Relaxed structures from a DFT study of MoF5 adsorbed on Mo/N-terminated β-Mo2N(001)

They can include metastable forms and reference structures, such as a clean host or a free molecule. Learned potentials proposed many of the starting structures, and made any amorphous part.

A slab (F5Mo73N36, net moment 1 μB), relaxed in rev-vdW-DF2 with the first 72 atoms held:
114
Lattice="12.0037 0 0 -3.0009 9.0027 0 0 0 27.5" pbc="T T F"
Mo 1.511 1.5 6
Mo 7.512 1.5 6
Mo -1.49 4.501 6
Mo 4.511 4.501 6
Mo 1.51 7.502 6
Mo 7.512 7.502 6
N 0.01 0 6.094
N 6.012 0 6.094
N 3.011 3.001 6.094
N 9.013 3.001 6.094
N 0.01 6.002 6.094
N 6.012 6.002 6.094
Mo 4.511 1.5 6.189
Mo 10.513 1.5 6.189
Mo 1.511 4.501 6.189
Mo 7.512 4.501 6.189
Mo -1.49 7.502 6.189
Mo 4.511 7.502 6.189
Mo 3.011 0 7.997
Mo 9.013 0 7.997
Mo 0.01 3.001 7.997
Mo 6.012 3.001 7.997
Mo 3.011 6.002 7.997
Mo 9.013 6.002 7.997
N 1.511 1.5 8.091
N 7.512 1.5 8.091
N -1.49 4.501 8.091
N 4.511 4.501 8.091
N 1.51 7.502 8.091
N 7.512 7.502 8.091
Mo 0.01 0 8.185
Mo 6.012 0 8.185
Mo 3.011 3.001 8.185
Mo 9.013 3.001 8.185
Mo 0.01 6.002 8.185
Mo 6.012 6.002 8.185
Mo 4.511 1.5 9.993
Mo 10.513 1.5 9.993
Mo 1.511 4.501 9.993
Mo 7.512 4.501 9.993
Mo -1.49 7.502 9.993
Mo 4.511 7.502 9.993
N 3.011 0 10.088
N 9.013 0 10.088
N 0.01 3.001 10.088
N 6.012 3.001 10.088
N 3.011 6.002 10.088
N 9.013 6.002 10.088
Mo 1.511 1.5 10.182
Mo 7.512 1.5 10.182
Mo -1.49 4.501 10.182
Mo 4.511 4.501 10.182
Mo 1.51 7.502 10.182
Mo 7.512 7.502 10.182
Mo 0.01 0 11.99
Mo 6.012 0 11.99
Mo 3.011 3.001 11.99
Mo 9.013 3.001 11.99
Mo 0.01 6.002 11.99
Mo 6.012 6.002 11.99
N 4.511 1.5 12.084
N 10.513 1.5 12.084
N 1.511 4.501 12.084
N 7.512 4.501 12.084
N -1.49 7.502 12.084
N 4.511 7.502 12.084
Mo 3.011 0 12.178
Mo 9.013 0 12.178
Mo 0.01 3.001 12.178
Mo 6.012 3.001 12.178
Mo 3.011 6.002 12.178
Mo 9.013 6.002 12.178
N 6.009 0.004 14.035
N 9.026 2.986 14.05
N 6.017 5.998 14.035
Mo 7.499 1.485 14.139
N 3 3.016 14.05
Mo 4.527 4.519 14.142
N 0.011 6.004 14.055
Mo 1.521 7.523 14.142
Mo 7.502 7.484 14.139
N -2.99 9.001 14.054
Mo 1.499 1.509 14.157
Mo -1.478 4.492 14.157
Mo 4.507 1.52 14.255
Mo 10.547 1.524 14.255
Mo 1.477 4.478 14.256
Mo 7.516 4.481 14.255
Mo -1.489 7.503 14.26
Mo 4.512 7.503 14.264
Mo 0.05 0.011 16.046
Mo 0.011 3.001 15.97
Mo 3.009 2.959 16.039
Mo 6.013 3.001 15.962
Mo 9.014 3.044 16.039
Mo -0.032 5.992 16.047
Mo 9.023 6.008 15.965
Mo 0.001 8.997 15.966
Mo 3.032 6.029 16.05
Mo 5.957 6.047 16.118
Mo 3.063 8.955 16.118
Mo 5.992 8.975 16.05
N 7.516 1.55 16.256
N 4.508 4.449 16.259
N 1.45 7.513 16.255
N 7.573 7.49 16.251
N 1.505 1.51 16.352
N -1.485 4.491 16.352
Mo 4.511 7.503 18.024
F 3.069 6.068 18.141
F 5.956 8.936 18.14
F 5.954 6.054 18.193
F 3.072 8.954 18.192
F 4.511 7.501 19.924

A slab (F5Mo73N36, net moment 1 μB), relaxed in rev-vdW-DF2 with the first 72 atoms held:
114
Lattice="12.0037 0 0 -3.0009 9.0027 0 0 0 27.5" pbc="T T F"
Mo 1.511 1.5 6
Mo 7.512 1.5 6
Mo -1.49 4.501 6
Mo 4.511 4.501 6
Mo 1.51 7.502 6
Mo 7.512 7.502 6
N 0.01 0 6.094
N 6.012 0 6.094
N 3.011 3.001 6.094
N 9.013 3.001 6.094
N 0.01 6.002 6.094
N 6.012 6.002 6.094
Mo 4.511 1.5 6.189
Mo 10.513 1.5 6.189
Mo 1.511 4.501 6.189
Mo 7.512 4.501 6.189
Mo -1.49 7.502 6.189
Mo 4.511 7.502 6.189
Mo 3.011 0 7.997
Mo 9.013 0 7.997
Mo 0.01 3.001 7.997
Mo 6.012 3.001 7.997
Mo 3.011 6.002 7.997
Mo 9.013 6.002 7.997
N 1.511 1.5 8.091
N 7.512 1.5 8.091
N -1.49 4.501 8.091
N 4.511 4.501 8.091
N 1.51 7.502 8.091
N 7.512 7.502 8.091
Mo 0.01 0 8.185
Mo 6.012 0 8.185
Mo 3.011 3.001 8.185
Mo 9.013 3.001 8.185
Mo 0.01 6.002 8.185
Mo 6.012 6.002 8.185
Mo 4.511 1.5 9.993
Mo 10.513 1.5 9.993
Mo 1.511 4.501 9.993
Mo 7.512 4.501 9.993
Mo -1.49 7.502 9.993
Mo 4.511 7.502 9.993
N 3.011 0 10.088
N 9.013 0 10.088
N 0.01 3.001 10.088
N 6.012 3.001 10.088
N 3.011 6.002 10.088
N 9.013 6.002 10.088
Mo 1.511 1.5 10.182
Mo 7.512 1.5 10.182
Mo -1.49 4.501 10.182
Mo 4.511 4.501 10.182
Mo 1.51 7.502 10.182
Mo 7.512 7.502 10.182
Mo 0.01 0 11.99
Mo 6.012 0 11.99
Mo 3.011 3.001 11.99
Mo 9.013 3.001 11.99
Mo 0.01 6.002 11.99
Mo 6.012 6.002 11.99
N 4.511 1.5 12.084
N 10.513 1.5 12.084
N 1.511 4.501 12.084
N 7.512 4.501 12.084
N -1.49 7.502 12.084
N 4.511 7.502 12.084
Mo 3.011 0 12.178
Mo 9.013 0 12.178
Mo 0.01 3.001 12.178
Mo 6.012 3.001 12.178
Mo 3.011 6.002 12.178
Mo 9.013 6.002 12.178
Mo 7.5 1.493 14.043
Mo -1.491 4.497 13.998
N 0.011 5.998 14.047
N 3.006 3 14.061
N 9.019 3.007 14.08
N 6.012 5.997 14.06
N -2.991 9 14.053
N 2.996 8.99 14.051
Mo 1.518 1.487 14.153
Mo 4.514 4.497 14.168
Mo 1.499 7.489 14.175
Mo 7.502 7.518 14.15
Mo 4.508 1.502 14.258
Mo 10.485 1.504 14.28
Mo 1.516 4.517 14.268
Mo 7.514 4.474 14.278
Mo -1.469 7.512 14.274
Mo 4.525 7.508 14.26
Mo 5.992 2.99 15.946
Mo 5.988 8.991 15.949
Mo 0.017 0.006 16.038
Mo 3.02 0.019 15.966
Mo 6.021 0.007 16.043
Mo 0.021 2.953 15.979
Mo 3.032 3.026 16.05
Mo 3.035 6 15.961
Mo 6.014 6.004 16.047
Mo 8.961 6.008 15.979
N -1.382 4.612 16.057
Mo 0.12 6.112 16.091
N 7.502 1.51 16.182
Mo 8.997 2.986 16.194
N 1.551 1.484 16.306
N 7.489 7.542 16.304
N 4.524 4.511 16.35
N 1.594 7.567 16.363
F -0.142 2.982 18.098
Mo 10.247 4.243 18.093
F -0.256 5.741 18.105
F 8.971 5.845 18.1
F 8.809 2.8 18.272
F 10.247 4.24 19.98

A slab (F5Mo73N36, net moment 1 μB), relaxed in rev-vdW-DF2 with the first 72 atoms held:
114
Lattice="12.0037 0 0 -3.0009 9.0027 0 0 0 27.5" pbc="T T F"
Mo 1.511 1.5 6
Mo 7.512 1.5 6
Mo -1.49 4.501 6
Mo 4.511 4.501 6
Mo 1.51 7.502 6
Mo 7.512 7.502 6
N 0.01 0 6.094
N 6.012 0 6.094
N 3.011 3.001 6.094
N 9.013 3.001 6.094
N 0.01 6.002 6.094
N 6.012 6.002 6.094
Mo 4.511 1.5 6.189
Mo 10.513 1.5 6.189
Mo 1.511 4.501 6.189
Mo 7.512 4.501 6.189
Mo -1.49 7.502 6.189
Mo 4.511 7.502 6.189
Mo 3.011 0 7.997
Mo 9.013 0 7.997
Mo 0.01 3.001 7.997
Mo 6.012 3.001 7.997
Mo 3.011 6.002 7.997
Mo 9.013 6.002 7.997
N 1.511 1.5 8.091
N 7.512 1.5 8.091
N -1.49 4.501 8.091
N 4.511 4.501 8.091
N 1.51 7.502 8.091
N 7.512 7.502 8.091
Mo 0.01 0 8.185
Mo 6.012 0 8.185
Mo 3.011 3.001 8.185
Mo 9.013 3.001 8.185
Mo 0.01 6.002 8.185
Mo 6.012 6.002 8.185
Mo 4.511 1.5 9.993
Mo 10.513 1.5 9.993
Mo 1.511 4.501 9.993
Mo 7.512 4.501 9.993
Mo -1.49 7.502 9.993
Mo 4.511 7.502 9.993
N 3.011 0 10.088
N 9.013 0 10.088
N 0.01 3.001 10.088
N 6.012 3.001 10.088
N 3.011 6.002 10.088
N 9.013 6.002 10.088
Mo 1.511 1.5 10.182
Mo 7.512 1.5 10.182
Mo -1.49 4.501 10.182
Mo 4.511 4.501 10.182
Mo 1.51 7.502 10.182
Mo 7.512 7.502 10.182
Mo 0.01 0 11.99
Mo 6.012 0 11.99
Mo 3.011 3.001 11.99
Mo 9.013 3.001 11.99
Mo 0.01 6.002 11.99
Mo 6.012 6.002 11.99
N 4.511 1.5 12.084
N 10.513 1.5 12.084
N 1.511 4.501 12.084
N 7.512 4.501 12.084
N -1.49 7.502 12.084
N 4.511 7.502 12.084
Mo 3.011 0 12.178
Mo 9.013 0 12.178
Mo 0.01 3.001 12.178
Mo 6.012 3.001 12.178
Mo 3.011 6.002 12.178
Mo 9.013 6.002 12.178
N 3.016 2.997 14.035
N 0.007 6.005 14.035
N 3.024 8.987 14.05
N -0.001 0.014 14.051
Mo 1.527 1.516 14.143
N 9.013 3.003 14.054
Mo -1.479 4.521 14.14
Mo 4.501 4.482 14.138
N 6.013 5.999 14.055
Mo 1.496 7.486 14.141
Mo 7.524 1.491 14.157
Mo 7.503 7.511 14.158
Mo 4.516 1.48 14.255
Mo 10.481 1.477 14.255
Mo 1.512 4.501 14.264
Mo 7.514 4.502 14.26
Mo -1.493 7.522 14.255
Mo 4.546 7.526 14.256
Mo 3.012 -0.001 15.963
Mo 6.014 0.043 16.039
Mo 9.014 0 15.97
Mo 6.023 3.007 15.965
Mo 8.973 2.991 16.046
Mo 2.993 5.974 16.05
Mo 6.053 6.013 16.046
Mo 9.004 5.996 15.967
Mo 9.011 8.96 16.04
Mo 0.031 3.028 16.051
Mo 2.958 3.045 16.117
Mo 0.064 5.954 16.118
N 4.573 4.49 16.25
N 1.508 1.449 16.259
N 10.453 4.512 16.253
N 1.515 7.552 16.258
N 7.518 1.49 16.352
N 7.508 7.513 16.353
Mo 1.513 4.5 18.024
F 0.068 3.067 18.142
F 2.959 5.931 18.14
F 2.957 3.053 18.192
F 0.071 5.949 18.193
F 1.514 4.498 19.924
